Relaxed surfaces of Bi4Cu4Se9 (Pnma)

Miller indices refer to the conventional cell with roughly a = 33.0 Å, b = 4.1 Å, c = 12.3 Å. A slab's termination, or an adsorbate's site, needn't be the most stable one. Unless it was free, the lattice is the bulk crystal's, which may come from another functional.

A (012) slab (48 Bi, 48 Cu and 108 Se atoms), relaxed in r2SCAN+rVV10 with the first 86 atoms held:
204
Lattice="14.673 0 0 0 32.6036 0 0 0 26.6939" pbc="T T F"
Se 13.702 4.987 11.027
Se 10.088 3.228 11.063
Se 6.435 4.643 11.074
Se 2.85 6.054 11.129
Cu 6.587 16.763 11.175
Cu 6.611 22.693 11.191
Se 3.559 9.931 11.604
Bi 3.516 19.831 11.575
Se 7.256 24.937 11.623
Bi 3.744 3.529 11.728
Se 0.005 8.635 11.68
Se 3.702 26.232 11.699
Cu 0.674 0.461 12.128
Cu 0.65 6.392 12.112
Se 11.846 19.53 12.24
Se 0.826 20.945 12.229
Se 4.411 22.355 12.174
Bi 11.96 9.068 12.316
Se 8.231 21.289 12.276
Se 1.019 2.813 12.358
Cu 8.415 4.505 12.398
Se 4.783 15.664 12.423
Se 1.136 17.342 12.437
Cu 12.024 22.346 12.359
Bi 1.051 29.69 12.38
Bi 8.559 0.913 12.495
Bi 4.903 31.69 12.503
Bi 12.411 2.913 12.618
Cu 1.438 10.258 12.639
Se 12.326 15.262 12.561
Se 8.679 16.94 12.575
Cu 5.048 28.099 12.6
Se 12.444 29.791 12.64
Se 5.231 11.314 12.723
Bi 1.502 23.536 12.682
Se 9.052 10.248 12.825
Se 12.637 11.659 12.769
Se 1.617 13.074 12.759
Cu 12.813 26.212 12.887
Cu 12.789 32.143 12.87
Se 9.761 6.371 13.299
Se 13.458 23.968 13.318
Bi 9.718 29.074 13.271
Se 6.207 7.667 13.376
Bi 9.946 12.772 13.423
Se 9.904 22.673 13.395
Cu 6.852 9.91 13.807
Cu 6.876 15.841 13.823
Se 10.613 26.55 13.869
Se 7.028 27.961 13.925
Se 3.375 29.375 13.935
Bi 3.489 7.234 14.012
Se 14.433 27.616 13.971
Se 10.985 0.638 14.118
Cu 14.617 11.797 14.094
Se 7.221 13.489 14.054
Bi 7.253 19.215 14.076
Cu 3.553 26.559 14.055
Se 7.338 31.564 14.133
Bi 0.088 15.389 14.19
Bi 11.105 17.215 14.199
Se 3.855 1.04 14.257
Cu 7.64 6.044 14.335
Bi 3.94 13.389 14.314
Se 3.973 19.114 14.335
Cu 11.25 20.807 14.295
Se 0.208 31.966 14.271
Se 11.433 4.987 14.418
Bi 7.704 25.37 14.377
Se 7.819 3.228 14.454
Se 4.166 4.643 14.464
Se 0.581 6.054 14.52
Cu 4.318 16.763 14.566
Cu 4.342 22.693 14.582
Se 1.29 9.931 14.995
Bi 1.247 19.831 14.966
Se 4.987 24.937 15.014
Bi 1.475 3.529 15.119
Se 12.409 8.635 15.071
Se 1.433 26.232 15.09
Cu 13.078 0.461 15.519
Cu 13.053 6.392 15.502
Se 9.577 19.53 15.63
Se 13.23 20.945 15.62
Se 2.142 22.355 15.565
Se 5.962 21.289 15.667
Se 8.375 19.231 7.514
Se 8.449 1.216 7.563
Bi 11.895 19.355 7.635
Se 8.68 4.65 7.746
Bi 9.596 7.038 7.937
Se 9.454 25.049 8.072
Se 5.404 27.119 8.243
Bi 5.968 19.839 8.363
Cu 8.683 17.151 8.533
Cu 8.498 23.025 8.628
Cu 7.364 25.828 8.573
Se 6.299 22.428 8.81
Se 14.199 19.808 8.869
Se 6.845 15.759 8.999
Se 11.033 17.154 8.999
Se 10.372 21.412 8.96
Bi 7.317 31.926 9.002
Bi 10.718 1.244 9.132
Bi 14.153 9.099 9.057
Se 0.549 11.577 9.121
Bi 3.617 29.325 9.142
Se 0.101 29.618 9.116
Cu 10.36 4.883 9.338
Se 11.688 10.149 9.341
Se 8.388 12.125 9.255
Se 3.897 13.159 9.301
Se 14.593 15.06 9.328
Cu 14.375 22.241 9.436
Cu 7.163 28.029 9.59
Se 12.131 6.37 9.833
Se 1.352 23.777 9.904
Se 12.119 22.752 10.029
Bi 12.264 29.136 9.979
Se 8.304 7.998 10.104
Bi 12.859 12.618 10.122
Cu 0.276 25.785 10.19
Cu 0.106 31.662 10.171
Cu 5.668 26.139 10.399
Cu 8.69 10.247 10.502
Cu 8.728 15.638 10.514
Se 12.79 26.524 10.473
Se 9.302 28.088 10.501
Se 9.659 31.725 10.52
Cu 2.384 11.772 10.623
Se 9.819 13.574 10.554
Se 1.988 27.549 10.564
Bi 6.213 13.52 10.676
Bi 9.542 19.211 10.681
Bi 9.993 25.425 10.685
Se 13.193 0.675 10.754
Se 6.114 0.991 10.756
Bi 5.555 7.119 10.782
Bi 2.34 15.01 10.8
Bi 13.569 17.141 10.791
Se 5.73 29.534 10.81
Se 2.529 31.766 10.788
Cu 10.162 6.849 11.028
Se 6.221 19.108 10.996
Cu 13.458 20.684 11.024
Se 13.444 2.806 15.698
Cu 6.206 4.382 15.67
Cu 9.503 23.151 15.666
Bi 6.096 0.84 15.903
Se 13.935 13.232 15.884
Se 2.463 15.465 15.906
Se 6.472 16.977 15.94
Se 13.55 17.293 15.938
Bi 14.11 23.421 15.912
Bi 2.652 31.312 15.894
Bi 10.122 2.909 16.013
Bi 9.672 9.123 16.009
Bi 13.451 29.821 16.018
Se 3.004 11.247 16.13
Cu 2.607 28.074 16.071
Se 9.845 29.876 16.14
Se 6.874 10.222 16.221
Se 10.363 11.786 16.193
Se 10.005 15.423 16.174
Cu 10.975 26.549 16.192
Cu 10.936 31.94 16.18
Cu 13.997 9.837 16.295
Cu 4.716 9.484 16.504
Cu 4.885 15.36 16.523
Se 11.36 24.3 16.59
Bi 6.805 28.92 16.572
Se 7.546 6.451 16.665
Bi 7.401 12.834 16.715
Se 3.64 7.475 16.79
Se 7.534 22.672 16.861
Cu 12.501 11.727 17.104
Cu 5.29 5.939 17.257
Cu 9.305 21.185 17.355
Se 7.977 26.451 17.353
Se 11.276 28.427 17.439
Se 1.095 29.46 17.392
Se 5.072 31.361 17.366
Bi 1.375 13.024 17.552
Se 4.891 13.316 17.578
Bi 8.947 17.546 17.562
Bi 5.511 25.401 17.637
Se 4.443 27.879 17.572
Se 8.631 0.852 17.695
Se 9.293 5.11 17.734
Bi 12.347 15.624 17.692
Se 12.819 32.06 17.695
Se 5.466 3.506 17.825
Se 13.366 6.127 17.884
Cu 11.167 6.723 18.066
Cu 12.301 9.526 18.12
Cu 10.981 0.849 18.161
Bi 13.696 3.537 18.331
Se 14.261 10.818 18.451
Se 10.21 8.748 18.622
Bi 10.069 23.34 18.757
Se 10.984 20.952 18.948
Bi 7.77 3.053 19.059
Se 11.216 17.517 19.131
Se 11.289 2.929 19.18

A (110) slab (48 Bi, 48 Cu and 108 Se atoms), relaxed in r2SCAN+rVV10 with the first 76 atoms held:
204
Lattice="12.1946 0 0 0 32.8579 0 0 0 26.491" pbc="T T F"
Se 1.413 30.94 11.092
Bi 10.678 31.065 11.108
Se 7.759 31.338 11.142
Cu 5.241 31.514 11.164
Cu 11.338 16 11.278
Se 1.661 16.175 11.3
Bi 4.581 16.449 11.335
Se 7.51 16.574 11.35
Bi 4.787 2.004 11.583
Se 1.991 2.317 11.622
Se 10.923 18.333 11.571
Bi 9.283 2.616 11.66
Cu 4.754 20.012 11.781
Se 7.136 20.149 11.798
Se 1.122 20.491 11.841
Cu 1.776 5.111 11.972
Se 8.207 5.12 11.973
Se 3.134 21.864 12.012
Cu 11.367 21.885 12.015
Bi 7.95 22.72 12.12
Se 0.052 6.721 12.173
Bi 4.244 8.111 12.347
Se 12.143 24.111 12.294
Cu 0.827 8.947 12.452
Se 9.06 8.967 12.454
Se 3.988 25.711 12.494
Cu 10.419 25.721 12.495
Se 11.072 10.34 12.626
Se 5.058 10.682 12.669
Cu 7.44 10.819 12.686
Bi 2.911 28.216 12.807
Se 10.203 28.515 12.845
Se 1.271 12.498 12.896
Bi 7.408 28.827 12.884
Se 4.684 14.257 13.116
Bi 7.614 14.383 13.132
Se 10.533 14.656 13.166
Cu 0.857 14.832 13.188
Cu 6.954 32.175 13.303
Se 4.436 32.351 13.325
Bi 1.517 32.624 13.359
Se 10.782 32.75 13.375
Se 7.369 1.651 13.595
Bi 1.311 18.18 13.607
Se 4.106 18.492 13.646
Bi 9.009 18.791 13.684
Cu 1.343 3.33 13.805
Se 11.155 3.467 13.822
Se 4.975 3.809 13.865
Se 2.963 5.182 14.037
Cu 6.925 5.202 14.039
Cu 4.321 21.286 13.996
Se 10.085 21.296 13.997
Bi 10.342 6.038 14.144
Se 6.046 22.896 14.197
Se 6.149 7.428 14.318
Bi 1.853 24.287 14.371
Se 2.109 9.029 14.518
Cu 7.873 9.038 14.519
Cu 5.27 25.122 14.476
Se 9.232 25.143 14.479
Se 7.22 26.516 14.65
Se 1.039 26.858 14.693
Cu 10.852 26.995 14.71
Bi 3.186 11.534 14.831
Se 8.088 11.832 14.869
Bi 10.884 12.145 14.908
Se 4.826 28.674 14.92
Se 1.413 30.433 15.141
Bi 10.678 30.558 15.156
Se 7.759 30.832 15.191
Cu 5.241 31.008 15.213
Cu 11.338 15.493 15.327
Se 1.661 15.669 15.349
Bi 4.581 15.942 15.383
Se 7.51 16.068 15.399
Se 1.695 16.863 7.243
Se 1.902 3.127 7.493
Se 7.511 17.142 7.514
Se 10.892 18.834 7.457
Se 7.293 20.701 7.48
Se 1.265 21.14 7.534
Bi 4.645 17.15 7.595
Bi 4.51 2.608 7.677
Se 3.392 22.299 7.739
Bi 9.533 3.392 7.835
Se 0.055 7.215 7.785
Se 8.354 5.765 7.914
Se 12.174 24.791 7.884
Cu 11.582 16.653 7.951
Cu 1.507 5.455 8.177
Se 8.772 9.709 8.239
Cu 5.085 20.694 8.243
Se 10.912 10.849 8.359
Se 4.942 11.329 8.432
Bi 8.196 23.068 8.351
Se 3.905 26.106 8.411
Cu 11.855 22.539 8.528
Bi 4.079 8.829 8.604
Se 10.289 28.809 8.671
Se 1.232 12.967 8.827
Cu 10.708 26.354 8.752
Cu 0.331 9.249 8.944
Bi 2.787 28.456 8.875
Cu 1.348 15.308 8.979
Bi 7.709 29.309 9.005
Se 4.498 0.179 9.051
Se 4.636 14.859 9.072
Bi 7.727 14.968 9.129
Bi 1.055 18.861 9.091
Cu 7.141 11.174 9.206
Se 10.51 15.056 9.214
Se 7.522 2.273 9.309
Bi 8.889 19.105 9.279
Se 10.834 0.453 9.444
Bi 1.317 0.421 9.521
Se 4.136 18.956 9.583
Cu 6.753 0.094 9.747
Bi 10.401 6.824 9.739
Cu 1.324 3.652 9.804
Se 4.999 4.378 9.789
Se 11.166 4.122 9.881
Cu 7.051 5.718 9.934
Se 10.091 21.765 9.864
Bi 1.796 24.667 9.904
Se 2.986 5.721 10.017
Cu 4.085 22.249 9.951
Se 6.105 23.464 10.154
Se 6.107 7.9 10.253
Cu 8.086 9.174 10.384
Se 2.109 9.634 10.423
Se 9.211 25.647 10.447
Cu 5.178 25.656 10.397
Bi 11.081 12.577 10.496
Se 7.209 27.023 10.522
Bi 3.158 12.285 10.585
Se 1.062 27.282 10.645
Se 4.722 29.246 10.634
Cu 10.895 27.683 10.766
Se 8.113 12.435 10.972
Se 2.016 1.714 15.519
Cu 4.798 19.324 15.725
Se 7.159 19.725 15.846
Bi 9.256 1.864 15.906
Se 10.82 17.761 15.857
Bi 4.984 1.572 15.995
Se 1.112 19.984 15.969
Se 3.114 21.36 16.044
Se 8.206 4.515 16.068
Cu 1.989 4.975 16.107
Cu 11.275 21.351 16.094
Se 0.01 6.249 16.238
Se 0.007 23.543 16.337
Se 9.083 8.428 16.474
Cu 10.182 24.758 16.54
Cu 0.954 8.432 16.557
Se 5.068 10.027 16.61
Bi 7.893 22.34 16.587
Se 3.994 25.242 16.627
Se 11.097 9.771 16.702
Cu 7.421 10.498 16.687
Cu 0.656 14.055 16.744
Bi 4.304 7.325 16.752
Se 10.233 28.051 16.908
Se 4.737 13.696 17.047
Bi 7.414 13.728 16.97
Se 1.424 11.876 17.182
Bi 2.791 27.902 17.212
Cu 1.044 2.976 17.285
Se 4.413 31.951 17.277
Se 10.595 13.971 17.44
Bi 7.152 28.146 17.4
Bi 1.63 32.04 17.362
Se 10.733 32.148 17.419
Cu 6.428 4.9 17.547
Bi 1.612 17.698 17.486
Cu 7.445 31.699 17.512
Bi 8.885 18.551 17.616
Se 7.329 1.182 17.664
Cu 4.611 20.653 17.739
Se 4.192 18.198 17.821
Bi 10.176 5.32 17.887
Cu 5.757 24.468 17.963
Se 11.039 2.821 18.059
Se 4.815 3.3 18.132
Se 10.002 20.901 18.08
Bi 2.098 23.939 18.14
Cu 11.183 26.313 18.248
Se 2.675 4.44 18.252
Cu 7.605 8.694 18.314
Cu 5.485 30.354 18.54
Se 2.256 8.384 18.577
Se 6.077 22.216 18.607
Se 6.152 6.934 18.706
Bi 3.436 10.757 18.656
Bi 10.607 11.541 18.814
Se 9.489 24.708 18.752
Bi 10.742 29.857 18.896
Se 7.999 11.022 18.998
Se 7.362 25.867 18.957
Se 1.196 26.306 19.011
Se 4.794 28.173 19.034
Se 1.414 29.865 18.977
Se 7.792 30.144 19.248

A (310) slab (48 Bi, 48 Cu and 108 Se atoms), relaxed in r2SCAN+rVV10 with the first 90 atoms held:
204
Lattice="12.1946 0 0 0 34.8255 0 0 0 27.6912" pbc="T T F"
Se 4.684 13.213 11.57
Bi 7.614 13.331 11.615
Cu 4.754 19.121 11.609
Cu 5.27 24.898 11.599
Se 9.232 24.917 11.606
Se 2.109 7.802 11.718
Cu 7.873 7.811 11.721
Se 10.533 13.589 11.711
Se 7.136 19.25 11.658
Cu 0.857 13.755 11.774
Se 1.122 19.572 11.779
Se 7.22 26.213 12.093
Cu 6.954 32.03 12.098
Cu 1.776 3.149 12.15
Se 8.207 3.158 12.154
Se 1.039 26.535 12.214
Se 4.436 32.196 12.16
Se 3.134 20.868 12.265
Cu 11.367 20.887 12.272
Cu 10.852 26.664 12.262
Bi 1.517 32.454 12.257
Se 10.782 32.573 12.301
Bi 3.186 10.165 12.605
Bi 7.95 21.676 12.568
Se 0.052 4.668 12.72
Se 8.088 10.447 12.711
Bi 10.884 10.742 12.822
Se 4.826 28.249 12.857
Se 7.369 34.232 12.924
Bi 1.311 16.914 12.96
Se 4.106 17.208 13.07
Se 12.143 22.988 13.061
Bi 4.244 5.98 13.213
Bi 9.009 17.491 13.176
Cu 1.343 0.991 13.519
Cu 0.827 6.768 13.509
Se 9.06 6.787 13.516
Se 1.413 29.908 13.48
Bi 10.678 30.027 13.525
Se 11.155 1.12 13.568
Se 3.988 24.498 13.628
Cu 10.419 24.506 13.631
Se 7.759 30.285 13.621
Se 4.975 1.443 13.689
Cu 5.241 30.451 13.684
Se 11.072 8.083 14.003
Cu 11.338 13.901 14.008
Se 5.058 8.406 14.124
Se 1.661 14.066 14.07
Cu 4.321 19.845 14.06
Se 10.085 19.854 14.063
Se 2.963 2.738 14.175
Cu 6.925 2.757 14.182
Cu 7.44 8.535 14.172
Bi 4.581 14.324 14.167
Se 7.51 14.443 14.211
Bi 10.342 3.546 14.478
Bi 2.911 26.861 14.515
Se 6.046 21.364 14.63
Se 10.203 27.143 14.621
Bi 7.408 27.438 14.732
Se 1.271 10.119 14.767
Se 10.923 16.102 14.834
Bi 4.787 33.609 14.869
Se 6.149 4.858 14.971
Se 1.991 33.904 14.98
Bi 1.853 22.676 15.123
Bi 9.283 34.186 15.086
Se 4.684 11.779 15.39
Bi 7.614 11.897 15.434
Cu 4.754 17.687 15.429
Cu 5.27 23.464 15.419
Se 9.232 23.483 15.426
Se 2.109 6.368 15.538
Cu 7.873 6.377 15.541
Se 10.533 12.155 15.531
Se 7.136 17.816 15.477
Cu 0.857 12.321 15.594
Se 1.122 18.138 15.598
Se 7.22 24.779 15.912
Cu 6.954 30.596 15.917
Cu 1.776 1.715 15.97
Se 8.207 1.724 15.973
Se 1.039 25.101 16.033
Se 4.436 30.762 15.98
Se 3.134 19.434 16.085
Cu 11.367 19.453 16.092
Cu 10.852 25.23 16.082
Bi 1.517 31.02 16.076
Se 10.782 31.138 16.121
Se 1.971 2.336 7.388
Bi 4.597 1.788 7.475
Se 7.184 20.708 7.623
Bi 9.496 2.422 7.781
Se 1.215 20.996 7.991
Se 3.285 22.236 8.183
Se 4.488 33.986 8.2
Cu 4.961 20.62 8.274
Se 8.344 4.742 8.379
Cu 1.57 4.412 8.607
Se 0.105 6.206 8.602
Bi 1.38 34.071 8.672
Se 10.86 34.082 8.654
Bi 8.071 22.859 8.919
Se 12.166 24.602 8.919
Cu 6.638 33.486 8.939
Se 7.534 0.921 8.957
Se 5.261 29.307 9.007
Cu 11.831 22.297 9.116
Bi 1.492 18.492 9.23
Se 4.179 18.59 9.243
Bi 8.608 18.815 9.419
Se 8.869 8.453 9.648
Se 1.519 31.483 9.619
Cu 1.339 2.253 9.743
Bi 4.089 7.498 9.72
Bi 10.686 31.577 9.749
Se 3.966 25.766 9.764
Se 7.841 31.72 9.83
Se 11.168 2.711 9.91
Se 5.045 2.898 9.994
Cu 10.698 26.015 9.982
Se 4.841 10.015 10.098
Se 10.007 21.23 10.117
Cu 0.296 7.91 10.217
Se 10.929 9.631 10.23
Cu 5.335 31.31 10.176
Cu 7.035 4.253 10.328
Cu 4.045 21.746 10.329
Bi 10.404 5.392 10.356
Se 1.632 15.578 10.365
Se 3.046 4.211 10.455
Se 7.411 15.9 10.469
Bi 3.31 28.239 10.545
Cu 7.091 9.766 10.569
Bi 4.655 15.858 10.573
Se 10.273 28.415 10.599
Se 6.089 22.814 10.819
Cu 11.486 15.549 10.925
Se 10.831 17.766 10.889
Bi 1.819 24.279 10.922
Bi 7.509 28.931 10.941
Bi 4.911 0.096 11.144
Se 2.027 0.496 11.185
Se 6.128 6.325 11.151
Se 1.176 11.453 11.215
Bi 9.292 0.811 11.317
Bi 3.195 8.714 16.374
Se 0.031 3.2 16.54
Se 8.124 9.03 16.506
Bi 11.008 9.43 16.547
Se 7.273 32.899 16.476
Bi 1.412 15.42 16.75
Bi 7.916 20.072 16.769
Se 4.733 26.586 16.803
Cu 5.389 28.802 16.766
Se 12.186 21.537 16.872
Se 4.175 15.936 17.092
Bi 9.407 16.112 17.146
Bi 10.753 28.493 17.118
Cu 0.994 34.585 17.122
Se 9.143 5.314 17.236
Se 1.314 28.451 17.222
Bi 4.307 4.134 17.335
Se 7.73 28.773 17.326
Cu 0.938 5.273 17.363
Cu 10.143 22.605 17.362
Cu 6.393 1.616 17.474
Cu 11.432 13.042 17.515
Se 4.831 34.72 17.461
Se 3.91 23.121 17.574
Se 10.938 34.336 17.593
Se 11.142 6.627 17.697
Cu 4.601 18.336 17.709
Se 5.071 6.815 17.781
Cu 7.436 7.273 17.948
Se 1.743 12.631 17.862
Bi 4.589 12.774 17.942
Se 10.063 18.586 17.927
Se 2.772 1.073 18.043
Bi 10.187 2.028 17.971
Se 7.617 12.868 18.073
Bi 2.511 25.536 18.272
Se 10.277 25.761 18.449
Bi 7.59 25.86 18.462
Cu 5.733 22.055 18.576
Se 1.437 8.605 18.734
Se 11.359 15.044 18.684
Cu 0.541 10.865 18.752
Se 6.069 19.749 18.772
Bi 1.973 21.492 18.772
Se 4.763 10.269 19.037
Bi 7.477 10.28 19.019
Se 6.203 3.32 19.089
Cu 7.668 5.113 19.084
Se 2.246 4.784 19.312
Cu 11.059 23.731 19.417
Se 10.586 10.366 19.492
Se 9.382 22.115 19.508
Se 7.312 23.355 19.7
Bi 3.398 7.104 19.91
Se 1.087 23.643 20.068
Bi 10.695 7.738 20.216
Se 8.068 7.189 20.303

A (012) slab (48 Bi, 48 Cu and 108 Se atoms), relaxed in r2SCAN+rVV10 with the first 80 atoms held:
204
Lattice="14.673 0 0 0 32.6036 0 0 0 26.6939" pbc="T T F"
Se 2.85 6.054 11.129
Cu 6.587 16.763 11.175
Cu 6.611 22.693 11.191
Se 3.559 9.931 11.604
Bi 3.516 19.831 11.575
Se 7.256 24.937 11.623
Bi 3.744 3.529 11.728
Se 0.005 8.635 11.68
Se 3.702 26.232 11.699
Cu 0.674 0.461 12.128
Cu 0.65 6.392 12.112
Se 11.846 19.53 12.24
Se 0.826 20.945 12.229
Se 4.411 22.355 12.174
Bi 11.96 9.068 12.316
Se 8.231 21.289 12.276
Se 1.019 2.813 12.358
Cu 8.415 4.505 12.398
Se 4.783 15.664 12.423
Se 1.136 17.342 12.437
Cu 12.024 22.346 12.359
Bi 1.051 29.69 12.38
Bi 8.559 0.913 12.495
Bi 4.903 31.69 12.503
Bi 12.411 2.913 12.618
Cu 1.438 10.258 12.639
Se 12.326 15.262 12.561
Se 8.679 16.94 12.575
Cu 5.048 28.099 12.6
Se 12.444 29.791 12.64
Se 5.231 11.314 12.723
Bi 1.502 23.536 12.682
Se 9.052 10.248 12.825
Se 12.637 11.659 12.769
Se 1.617 13.074 12.759
Cu 12.813 26.212 12.887
Cu 12.789 32.143 12.87
Se 9.761 6.371 13.299
Se 13.458 23.968 13.318
Bi 9.718 29.074 13.271
Se 6.207 7.667 13.376
Bi 9.946 12.772 13.423
Se 9.904 22.673 13.395
Cu 6.852 9.91 13.807
Cu 6.876 15.841 13.823
Se 10.613 26.55 13.869
Se 7.028 27.961 13.925
Se 3.375 29.375 13.935
Bi 3.489 7.234 14.012
Se 14.433 27.616 13.971
Se 10.985 0.638 14.118
Cu 14.617 11.797 14.094
Se 7.221 13.489 14.054
Bi 7.253 19.215 14.076
Cu 3.553 26.559 14.055
Se 7.338 31.564 14.133
Bi 0.088 15.389 14.19
Bi 11.105 17.215 14.199
Se 3.855 1.04 14.257
Cu 7.64 6.044 14.335
Bi 3.94 13.389 14.314
Se 3.973 19.114 14.335
Cu 11.25 20.807 14.295
Se 0.208 31.966 14.271
Se 11.433 4.987 14.418
Bi 7.704 25.37 14.377
Se 7.819 3.228 14.454
Se 4.166 4.643 14.464
Se 0.581 6.054 14.52
Cu 4.318 16.763 14.566
Cu 4.342 22.693 14.582
Se 1.29 9.931 14.995
Bi 1.247 19.831 14.966
Se 4.987 24.937 15.014
Bi 1.475 3.529 15.119
Se 12.409 8.635 15.071
Se 1.433 26.232 15.09
Cu 13.078 0.461 15.519
Cu 13.053 6.392 15.502
Se 2.142 22.355 15.565
Se 0.607 0.715 7.254
Se 8.934 5.022 7.483
Bi 7.773 7.583 7.529
Se 8.427 1.341 7.599
Se 12.213 3.313 7.588
Se 2.118 4.39 7.651
Se 5.387 6.301 7.72
Se 2.336 8.607 8.18
Se 5.821 9.827 8.233
Bi 6.654 3.93 8.434
Bi 14.629 2.855 8.83
Cu 2.527 6.359 8.779
Cu 2.227 0.826 8.941
Se 3.485 2.826 8.893
Se 7.552 11.351 8.903
Bi 10.836 1.387 9.016
Cu 10.757 4.73 8.963
Bi 14.479 8.93 8.958
Se 3.81 12.892 9.124
Se 6.964 15.637 9.088
Bi 2.727 29.933 9.134
Bi 7.365 31.935 9.053
Cu 3.702 10.26 9.227
Se 0.289 11.562 9.188
Se 0.043 29.856 9.165
Cu 14.582 32.204 9.172
Se 0.006 15.041 9.307
Se 11.358 10.083 9.566
Se 11.82 22.417 9.937
Cu 13.877 23.36 9.932
Se 1.412 23.853 9.919
Se 12.079 6.441 9.982
Se 9.59 27.597 10.04
Bi 12.515 12.453 10.108
Bi 12.018 29.058 10.063
Se 8.377 7.8 10.167
Cu 9.046 10.097 10.247
Cu 0.335 25.838 10.231
Bi 6.301 13.35 10.422
Se 12.831 26.495 10.427
Se 5.54 29.364 10.549
Bi 5.592 7.459 10.606
Cu 2.201 11.828 10.648
Bi 2.447 14.823 10.626
Se 2.002 27.551 10.58
Cu 7.636 28.543 10.604
Cu 8.624 15.435 10.737
Se 9.516 31.543 10.653
Se 13.181 0.676 10.814
Se 6.085 1.011 10.765
Se 9.543 13.323 10.833
Bi 13.644 16.967 10.848
Cu 9.949 6.219 10.944
Bi 9.44 19.13 10.946
Cu 5.952 26.719 10.904
Se 2.553 32.107 10.856
Se 10.029 3.226 11.009
Cu 13.52 21.102 10.99
Se 6.468 4.766 11.066
Se 13.667 4.988 11.067
Se 6.258 19.126 11.1
Bi 10.273 25.212 11.32
Bi 9.392 8.911 15.373
Se 13.407 2.824 15.594
Se 13.196 21.068 15.628
Se 5.997 21.29 15.626
Bi 10.225 2.828 15.748
Cu 6.145 4.8 15.704
Se 9.636 19.528 15.685
Bi 6.021 0.665 15.846
Cu 13.713 10.417 15.789
Se 2.438 15.805 15.838
Cu 9.715 22.521 15.75
Se 6.484 16.978 15.88
Se 13.58 17.313 15.929
Se 10.122 29.625 15.861
Se 10.149 15.241 16.041
Cu 2.79 28.13 16.045
Cu 11.04 31.736 15.957
Se 2.99 11.25 16.113
Cu 12.029 12.241 16.089
Se 14.124 13.063 16.144
Bi 14.073 23.761 16.088
Bi 2.544 31.125 16.067
Se 6.833 10.193 16.266
Bi 13.364 29.652 16.272
Cu 10.618 26.399 16.447
Cu 4.657 9.536 16.463
Se 11.287 24.102 16.527
Bi 7.646 12.756 16.631
Bi 7.15 28.755 16.586
Se 10.074 11.295 16.654
Se 7.586 22.743 16.712
Se 7.844 6.115 16.757
Cu 5.788 7.058 16.762
Se 3.58 7.551 16.775
Se 8.306 26.385 17.128
Se 4.985 31.343 17.387
Se 4.948 13.554 17.529
Cu 5.083 15.902 17.522
Cu 1.289 26.562 17.466
Se 4.703 27.864 17.506
Bi 2.264 13.631 17.56
Bi 12.299 15.633 17.641
Se 1.182 29.194 17.57
Se 12.701 31.939 17.606
Bi 8.829 17.689 17.678
Cu 8.908 21.031 17.731
Bi 5.186 25.232 17.736
Cu 2.765 17.128 17.753
Se 1.507 19.128 17.801
Se 12.113 27.653 17.791
Bi 5.035 19.156 17.864
Cu 2.464 22.66 17.915
Bi 13.01 20.232 18.26
Se 2.655 24.909 18.513
Se 13.843 26.129 18.461
Se 2.874 20.692 19.043
Se 14.278 22.603 18.973
Se 11.238 17.642 19.095
Se 7.451 19.615 19.105
Se 10.731 21.324 19.211
Bi 11.892 23.885 19.165
Se 4.385 17.017 19.439
